Orthorhombic TaAg6Pt2 from first principles

TaAg6Pt2 was derived from TaPt8 (I4/mmm; itself a constructed crystal) by replacing 75% of the Pt by Ag in an ordered pattern.

PBEsol: plane-wave DFT (VASP), gave the structure
PET-OMAD-S: machine-learned potential, relaxed for itself

Computing times, on virtual CPUs of a shared Intel Xeon server
Method | k-points | One run
PBEsol (VASP) | 9×9×9 | 3.7 min on 2 CPUs
PET-OMAD-S | n/a | under 1 s on 1 CPU
One run is the wall time to compute the 9-atom cell from scratch, at fixed geometry with those k-points, plus any analysis of its bands, orbitals and charges, which differs between methods.

The density of states is a broadened average over interpolated bands, and can be 20% or more from the value at the Fermi level itself.

Orthorhombic, Immm (No. 71), with a = 4.192 Å, b = 8.219 Å, c = 8.549 Å
Ta 2a (0, 0, 0)
Ag 8l (0, 0.335, 0.331), 4i (0, 0, 0.340)
Pt 4g (0, 0.315, 0)

At 0 K, PET-OMAD-S finds no imaginary vibration in a supercell of 72 atoms. In PBEsol it is unstable against its elements.

Formation energy (eV/atom): PBEsol gives 0.098, PET-OMAD-S gives 0.079
Volume per atom (Å³): PBEsol gives 16.36, PET-OMAD-S gives 16.32
Bulk modulus (GPa): PET-OMAD-S gives 145
Density of states within 0.4 eV of E_F (states/eV per atom): PBEsol gives 0.61

It has no band gap in PBEsol, and the states at the Fermi level are mainly Ta d, Ag d and Pt d.